Relaxed structures: Au(001) on C-ended WC(0001) (tungsten carbide structure)

The metal film is strained to fit the substrate, and the learned potential PET-MAD placed it. DFT then relaxed the substrate's upper half and the film's two nearest planes, with the rest of the film rigid.

The strained film alone (44 Au atoms), relaxed in r2SCAN+rVV10:
44
Lattice="8.7201 0 0 2.9067 10.0691 0 0 0 26.2362" pbc="T T F"
Au 4.152 2.739 13.943
Au 5.822 4.947 13.94
Au 4.645 7.439 13.944
Au 1.41 2.553 14.003
Au 2.826 5.282 14.034
Au 3.548 9.974 13.99
Au 3.429 0.03 14.116
Au 6.256 0.458 14.084
Au 8.768 5.062 14.073
Au 10.354 7.923 14.104
Au 7.476 7.493 14.245
Au 7.421 2.84 15.012
Au 8.174 0.44 16.35
Au 2.223 1.133 16.381
Au 5.082 1.937 16.371
Au 1.324 3.841 16.408
Au 4.117 4.638 16.388
Au 6.784 5.507 16.419
Au 9.364 6.552 16.38
Au 3.248 7.496 16.392
Au 5.858 8.392 16.396
Au 8.533 9.212 16.387
Au 3.927 0.143 18.503
Au 6.57 1.058 18.503
Au 9.212 1.973 18.503
Au 3.135 2.889 18.503
Au 5.777 3.804 18.503
Au 8.42 4.72 18.503
Au 2.342 5.635 18.503
Au 4.984 6.55 18.503
Au 7.627 7.466 18.503
Au 10.269 8.381 18.503
Au 4.192 9.296 18.503
Au 8.288 0.143 20.553
Au 2.21 1.058 20.553
Au 4.852 1.973 20.553
Au 7.495 2.889 20.553
Au 1.417 3.804 20.553
Au 4.06 4.719 20.553
Au 6.702 5.635 20.553
Au 9.344 6.55 20.553
Au 3.267 7.466 20.553
Au 5.909 8.381 20.553
Au 8.552 9.296 20.553

The substrate's slab alone (36 C and 36 W atoms), relaxed in r2SCAN+rVV10:
72
Lattice="8.7201 0 0 2.9067 10.0691 0 0 0 26.2362" pbc="T T F"
W 0 0 5.5
W 2.907 0 5.5
W 5.813 0 5.5
W 1.453 2.517 5.5
W 4.36 2.517 5.5
W 7.266 2.517 5.5
W 2.906 5.034 5.5
W 5.813 5.034 5.5
W 8.72 5.034 5.5
W 4.36 7.551 5.5
W 7.266 7.551 5.5
W 10.173 7.551 5.5
C 2.906 1.678 6.859
C 5.813 1.678 6.859
C 8.72 1.678 6.859
C 1.453 4.195 6.859
C 4.36 4.195 6.859
C 7.266 4.195 6.859
C 2.906 6.712 6.859
C 5.813 6.712 6.859
C 8.72 6.712 6.859
C 4.36 9.23 6.859
C 7.266 9.23 6.859
C 10.173 9.23 6.859
W 0 0 8.296
W 2.907 0 8.296
W 5.813 0 8.296
W 1.453 2.517 8.296
W 4.36 2.517 8.296
W 7.267 2.517 8.296
W 2.907 5.035 8.296
W 5.813 5.035 8.296
W 8.72 5.035 8.296
W 4.36 7.552 8.296
W 7.267 7.552 8.296
W 10.173 7.552 8.296
C 2.906 1.677 9.667
C 5.813 1.677 9.667
C 8.72 1.677 9.667
C 1.453 4.194 9.667
C 4.36 4.194 9.667
C 7.266 4.194 9.667
C 2.906 6.712 9.667
C 5.813 6.712 9.667
C 8.72 6.712 9.667
C 4.36 9.229 9.667
C 7.266 9.229 9.667
C 10.173 9.229 9.667
W 0.001 0.001 11.187
W 2.908 0.001 11.187
W 5.815 0.001 11.187
W 1.455 2.518 11.187
W 4.361 2.518 11.187
W 7.268 2.518 11.187
W 2.908 5.035 11.187
W 5.815 5.035 11.187
W 8.722 5.035 11.187
W 4.361 7.552 11.187
W 7.268 7.552 11.187
W 10.175 7.552 11.187
C 2.909 1.682 12.274
C 5.816 1.682 12.274
C 8.723 1.682 12.274
C 1.456 4.2 12.274
C 4.362 4.2 12.274
C 7.269 4.2 12.274
C 2.909 6.717 12.274
C 5.816 6.717 12.274
C 8.723 6.717 12.274
C 4.362 9.234 12.274
C 7.269 9.234 12.274
C 10.176 9.234 12.274

The strained film alone (44 Au atoms), relaxed in r2SCAN+rVV10:
44
Lattice="8.7201 0 0 2.9067 10.0691 0 0 0 26.2362" pbc="T T F"
Au 6.918 0.719 14.41
Au 0.84 1.634 14.41
Au 3.482 2.549 14.41
Au 6.125 3.465 14.41
Au 8.767 4.38 14.41
Au 2.69 5.295 14.41
Au 5.332 6.211 14.41
Au 7.975 7.126 14.41
Au 10.617 8.042 14.41
Au 4.539 8.957 14.41
Au 7.182 9.872 14.41
Au 2.558 0.719 16.537
Au 5.201 1.634 16.537
Au 7.843 2.549 16.537
Au 1.765 3.465 16.537
Au 4.408 4.38 16.537
Au 7.05 5.296 16.537
Au 9.693 6.211 16.537
Au 3.615 7.126 16.537
Au 6.258 8.042 16.537
Au 8.9 8.957 16.537
Au 11.543 9.872 16.537
Au 6.922 0.722 18.678
Au 0.845 1.638 18.678
Au 3.487 2.553 18.678
Au 6.13 3.469 18.678
Au 8.772 4.384 18.678
Au 2.694 5.299 18.678
Au 5.337 6.215 18.678
Au 7.979 7.13 18.678
Au 10.622 8.045 18.678
Au 4.544 8.961 18.678
Au 7.187 9.876 18.678
Au 2.562 0.722 20.728
Au 5.205 1.638 20.728
Au 7.847 2.553 20.728
Au 1.77 3.469 20.728
Au 4.412 4.384 20.728
Au 7.055 5.299 20.728
Au 9.697 6.215 20.728
Au 3.619 7.13 20.728
Au 6.262 8.045 20.728
Au 8.904 8.961 20.728
Au 11.547 9.876 20.728
